Relaxed structures from a DFT study of SiCl3F adsorbed on Si-terminated C54-TiSi2(111)

They can include metastable forms and reference structures, such as a clean host or a free molecule. Learned potentials proposed many of the starting structures, and made any amorphous part.

A slab (Cl3FSi49Ti24), relaxed in rev-vdW-DF2 with the first 30 atoms held:
77
Lattice="11.8869 0 0 -3.2621 11.4608 0 0 0 25" pbc="T T F"
Si 0.07 2.651 6
Si 6.014 2.651 6
Si 2.945 6.471 6
Si 8.889 6.471 6
Si -0.123 10.292 6
Si 5.82 10.292 6
Si 3.042 1.896 6.934
Si 8.986 1.896 6.934
Si -0.026 5.716 6.934
Si 5.917 5.716 6.934
Si 2.849 9.536 6.934
Si 8.792 9.536 6.934
Ti 5.072 0.384 7.256
Ti 11.016 0.384 7.256
Ti 2.004 4.204 7.256
Ti 7.947 4.204 7.256
Ti -1.065 8.024 7.256
Ti 4.879 8.024 7.256
Ti -0.968 3.448 8.19
Ti 4.975 3.448 8.19
Ti 1.907 7.269 8.19
Ti 7.85 7.269 8.19
Ti -1.162 11.089 8.19
Ti 4.782 11.089 8.19
Si 1.062 1.936 8.512
Si 7.005 1.936 8.512
Si 3.937 5.757 8.512
Si 9.88 5.757 8.512
Si 0.868 9.577 8.512
Si 6.812 9.577 8.512
Si 3.997 1.211 9.458
Si 9.941 1.211 9.459
Si 0.929 5.031 9.459
Si 6.872 5.032 9.457
Si -2.139 8.851 9.458
Si 3.803 8.853 9.458
Si 2.921 3.452 9.736
Si 8.863 3.453 9.736
Si -0.148 7.273 9.736
Si 5.794 7.273 9.732
Si 2.727 11.094 9.736
Si 8.67 11.093 9.736
Si -0.049 2.702 10.54
Si 5.894 2.702 10.536
Si 2.825 6.523 10.537
Si 8.77 6.524 10.538
Si -0.242 10.343 10.539
Si 5.701 10.343 10.538
Ti 1.993 1.184 11.128
Ti 7.936 1.185 11.13
Ti -1.076 5.005 11.129
Ti 4.867 5.004 11.127
Ti 1.799 8.825 11.128
Ti 7.742 8.825 11.128
Ti 4.924 0.45 11.9
Ti 10.869 0.451 11.9
Ti 1.856 4.27 11.899
Ti 7.8 4.27 11.901
Ti -1.212 8.091 11.9
Ti 4.731 8.091 11.898
Si 6.687 6.572 12.246
Si 3.806 2.753 12.263
Si 9.752 2.752 12.261
Si 0.737 6.572 12.264
Si -2.33 10.392 12.263
Si 3.612 10.392 12.264
Si 0.2 2.609 12.9
Si 6.142 2.605 12.894
Si 3.073 6.429 12.895
Si 9.019 6.429 12.897
Si 0.005 10.248 12.899
Si 5.948 10.249 12.897
F 7.516 4.738 15.848
Cl 4.571 4.642 15.89
Cl 6.372 7.449 15.995
Si 6.297 5.494 16.534
Cl 6.483 5.3 18.543

A slab (Cl3FSi49Ti24), relaxed in rev-vdW-DF2 with the first 30 atoms held:
77
Lattice="11.8869 0 0 -3.2621 11.4608 0 0 0 25" pbc="T T F"
Si 0.07 2.651 6
Si 6.014 2.651 6
Si 2.945 6.471 6
Si 8.889 6.471 6
Si -0.123 10.292 6
Si 5.82 10.292 6
Si 3.042 1.896 6.934
Si 8.986 1.896 6.934
Si -0.026 5.716 6.934
Si 5.917 5.716 6.934
Si 2.849 9.536 6.934
Si 8.792 9.536 6.934
Ti 5.072 0.384 7.256
Ti 11.016 0.384 7.256
Ti 2.004 4.204 7.256
Ti 7.947 4.204 7.256
Ti -1.065 8.024 7.256
Ti 4.879 8.024 7.256
Ti -0.968 3.448 8.19
Ti 4.975 3.448 8.19
Ti 1.907 7.269 8.19
Ti 7.85 7.269 8.19
Ti -1.162 11.089 8.19
Ti 4.782 11.089 8.19
Si 1.062 1.936 8.512
Si 7.005 1.936 8.512
Si 3.937 5.757 8.512
Si 9.88 5.757 8.512
Si 0.868 9.577 8.512
Si 6.812 9.577 8.512
Si 3.997 1.211 9.457
Si 9.941 1.211 9.459
Si 0.928 5.032 9.458
Si 6.872 5.031 9.458
Si -2.14 8.851 9.459
Si 3.804 8.851 9.458
Si 2.921 3.452 9.734
Si 8.864 3.453 9.736
Si -0.148 7.273 9.737
Si 5.795 7.272 9.736
Si 2.727 11.093 9.736
Si 8.67 11.093 9.735
Si -0.051 2.703 10.534
Si 5.894 2.702 10.538
Si 2.825 6.524 10.536
Si 8.769 6.522 10.54
Si -0.243 10.343 10.54
Si 5.701 10.343 10.539
Ti 1.991 1.184 11.125
Ti 7.935 1.184 11.128
Ti -1.076 5.004 11.13
Ti 4.867 5.004 11.126
Ti 1.799 8.825 11.128
Ti 7.742 8.824 11.128
Ti 10.868 0.449 11.899
Ti 4.925 0.45 11.899
Ti 1.855 4.272 11.896
Ti 7.798 4.27 11.9
Ti -1.213 8.091 11.901
Ti 4.732 8.092 11.899
Si 3.806 2.753 12.254
Si 9.748 2.752 12.265
Si 0.738 6.573 12.265
Si 6.68 6.571 12.266
Si -2.33 10.393 12.264
Si 3.613 10.392 12.263
Si 0.198 2.605 12.889
Si 6.14 2.607 12.898
Si 3.073 6.431 12.894
Si 9.016 6.427 12.9
Si 0.006 10.249 12.9
Si 5.948 10.248 12.899
Cl 2.794 1.721 15.832
Cl 4.597 4.53 15.927
Cl 1.269 4.68 16.091
Si 2.916 3.602 16.586
F 2.99 3.501 18.168

A slab (Cl3FSi49Ti24), relaxed in rev-vdW-DF2 with the first 30 atoms held:
77
Lattice="11.8869 0 0 -3.2621 11.4608 0 0 0 25" pbc="T T F"
Si 0.07 2.651 6
Si 6.014 2.651 6
Si 2.945 6.471 6
Si 8.889 6.471 6
Si -0.123 10.292 6
Si 5.82 10.292 6
Si 3.042 1.896 6.934
Si 8.986 1.896 6.934
Si -0.026 5.716 6.934
Si 5.917 5.716 6.934
Si 2.849 9.536 6.934
Si 8.792 9.536 6.934
Ti 5.072 0.384 7.256
Ti 11.016 0.384 7.256
Ti 2.004 4.204 7.256
Ti 7.947 4.204 7.256
Ti -1.065 8.024 7.256
Ti 4.879 8.024 7.256
Ti -0.968 3.448 8.19
Ti 4.975 3.448 8.19
Ti 1.907 7.269 8.19
Ti 7.85 7.269 8.19
Ti -1.162 11.089 8.19
Ti 4.782 11.089 8.19
Si 1.062 1.936 8.512
Si 7.005 1.936 8.512
Si 3.937 5.757 8.512
Si 9.88 5.757 8.512
Si 0.868 9.577 8.512
Si 6.812 9.577 8.512
Si 3.997 1.211 9.458
Si 9.941 1.211 9.459
Si 0.929 5.031 9.459
Si 6.871 5.032 9.458
Si -2.139 8.851 9.458
Si 3.803 8.852 9.458
Si 2.92 3.453 9.736
Si 8.864 3.453 9.736
Si -0.148 7.273 9.735
Si 5.794 7.274 9.732
Si 2.726 11.094 9.735
Si 8.67 11.093 9.736
Si -0.049 2.703 10.54
Si 5.894 2.703 10.533
Si 2.826 6.523 10.539
Si 8.77 6.524 10.536
Si -0.242 10.343 10.539
Si 5.7 10.343 10.539
Ti 1.992 1.184 11.128
Ti 7.935 1.185 11.13
Ti -1.076 5.005 11.129
Ti 4.867 5.004 11.129
Ti 1.798 8.825 11.127
Ti 7.742 8.825 11.128
Ti 4.924 0.449 11.899
Ti 10.869 0.45 11.9
Ti 1.855 4.27 11.9
Ti 7.801 4.271 11.9
Ti -1.21 8.092 11.899
Ti 4.73 8.09 11.898
Si 6.686 6.573 12.246
Si 3.804 2.752 12.265
Si 9.752 2.751 12.26
Si 0.74 6.573 12.264
Si -2.33 10.392 12.263
Si 3.613 10.392 12.263
Si 0.199 2.607 12.9
Si 6.138 2.606 12.888
Si 3.077 6.422 12.899
Si 9.018 6.434 12.894
Si 0.005 10.248 12.899
Si 5.949 10.248 12.898
F 5.023 4.866 15.537
Cl 6.503 7.37 16.003
Cl 7.87 4.324 16.072
Si 6.2 5.414 16.453
Cl 5.64 5.203 18.39

A slab (Cl3FSi49Ti24), relaxed in rev-vdW-DF2 with the first 30 atoms held:
77
Lattice="11.8869 0 0 -3.2621 11.4608 0 0 0 25" pbc="T T F"
Si 0.07 2.651 6
Si 6.014 2.651 6
Si 2.945 6.471 6
Si 8.889 6.471 6
Si -0.123 10.292 6
Si 5.82 10.292 6
Si 3.042 1.896 6.934
Si 8.986 1.896 6.934
Si -0.026 5.716 6.934
Si 5.917 5.716 6.934
Si 2.849 9.536 6.934
Si 8.792 9.536 6.934
Ti 5.072 0.384 7.256
Ti 11.016 0.384 7.256
Ti 2.004 4.204 7.256
Ti 7.947 4.204 7.256
Ti -1.065 8.024 7.256
Ti 4.879 8.024 7.256
Ti -0.968 3.448 8.19
Ti 4.975 3.448 8.19
Ti 1.907 7.269 8.19
Ti 7.85 7.269 8.19
Ti -1.162 11.089 8.19
Ti 4.782 11.089 8.19
Si 1.062 1.936 8.512
Si 7.005 1.936 8.512
Si 3.937 5.757 8.512
Si 9.88 5.757 8.512
Si 0.868 9.577 8.512
Si 6.812 9.577 8.512
Si 3.998 1.211 9.458
Si 9.94 1.212 9.458
Si 0.928 5.031 9.459
Si 6.872 5.031 9.458
Si -2.141 8.852 9.457
Si 3.804 8.851 9.459
Si 2.92 3.453 9.736
Si 8.864 3.453 9.735
Si -0.149 7.273 9.736
Si 5.795 7.273 9.736
Si 2.727 11.093 9.735
Si 8.67 11.094 9.734
Si -0.049 2.703 10.539
Si 5.895 2.703 10.539
Si 2.826 6.523 10.54
Si 8.768 6.523 10.534
Si -0.244 10.343 10.534
Si 5.7 10.343 10.538
Ti 1.992 1.184 11.129
Ti 7.936 1.184 11.128
Ti -1.077 5.005 11.13
Ti 4.867 5.004 11.128
Ti 1.798 8.826 11.13
Ti 7.742 8.824 11.127
Ti 4.927 0.453 11.899
Ti 10.867 0.451 11.898
Ti 1.856 4.27 11.901
Ti 7.799 4.27 11.899
Ti -1.211 8.092 11.9
Ti 4.73 8.091 11.9
Si 3.807 2.752 12.264
Si 9.75 2.752 12.263
Si 0.74 6.572 12.259
Si 6.678 6.573 12.266
Si -2.329 10.393 12.253
Si 3.613 10.393 12.264
Si 0.199 2.607 12.899
Si 6.142 2.609 12.899
Si 3.075 6.428 12.901
Si 9.014 6.426 12.889
Si 5.948 10.249 12.897
Si 0.004 10.257 12.891
Cl 7.607 8.515 15.87
Cl -0.969 8.129 16.038
Cl -2.296 11.193 16.031
Si -2.549 9.266 16.617
F 9.256 9.232 18.201

A slab (Cl3FSi49Ti24), relaxed in rev-vdW-DF2 with the first 30 atoms held:
77
Lattice="11.8869 0 0 -3.2621 11.4608 0 0 0 25" pbc="T T F"
Si 0.07 2.651 6
Si 6.014 2.651 6
Si 2.945 6.471 6
Si 8.889 6.471 6
Si -0.123 10.292 6
Si 5.82 10.292 6
Si 3.042 1.896 6.934
Si 8.986 1.896 6.934
Si -0.026 5.716 6.934
Si 5.917 5.716 6.934
Si 2.849 9.536 6.934
Si 8.792 9.536 6.934
Ti 5.072 0.384 7.256
Ti 11.016 0.384 7.256
Ti 2.004 4.204 7.256
Ti 7.947 4.204 7.256
Ti -1.065 8.024 7.256
Ti 4.879 8.024 7.256
Ti -0.968 3.448 8.19
Ti 4.975 3.448 8.19
Ti 1.907 7.269 8.19
Ti 7.85 7.269 8.19
Ti -1.162 11.089 8.19
Ti 4.782 11.089 8.19
Si 1.062 1.936 8.512
Si 7.005 1.936 8.512
Si 3.937 5.757 8.512
Si 9.88 5.757 8.512
Si 0.868 9.577 8.512
Si 6.812 9.577 8.512
Si 3.997 1.211 9.458
Si 9.941 1.211 9.459
Si 0.929 5.031 9.459
Si 6.871 5.032 9.458
Si -2.139 8.851 9.458
Si 3.803 8.853 9.458
Si 2.92 3.453 9.736
Si 8.864 3.453 9.736
Si -0.148 7.273 9.735
Si 5.793 7.274 9.732
Si 2.726 11.094 9.735
Si 8.67 11.093 9.736
Si -0.049 2.703 10.539
Si 5.894 2.703 10.534
Si 2.825 6.523 10.539
Si 8.77 6.524 10.536
Si -0.242 10.343 10.539
Si 5.7 10.343 10.539
Ti 1.992 1.184 11.128
Ti 7.935 1.185 11.13
Ti -1.076 5.005 11.129
Ti 4.867 5.004 11.129
Ti 1.798 8.825 11.127
Ti 7.742 8.825 11.128
Ti 4.924 0.45 11.899
Ti 10.869 0.45 11.9
Ti 1.855 4.27 11.9
Ti 7.801 4.271 11.9
Ti -1.21 8.092 11.899
Ti 4.73 8.09 11.898
Si 6.687 6.573 12.245
Si 3.804 2.752 12.265
Si 9.751 2.751 12.261
Si 0.74 6.573 12.264
Si -2.33 10.392 12.263
Si 3.612 10.392 12.263
Si 0.199 2.607 12.899
Si 6.139 2.606 12.889
Si 3.076 6.423 12.898
Si 9.018 6.433 12.895
Si 0.005 10.248 12.899
Si 5.948 10.249 12.897
F 4.984 4.892 15.535
Cl 6.449 7.407 15.989
Cl 7.83 4.368 16.097
Si 6.152 5.454 16.455
Cl 5.577 5.261 18.39
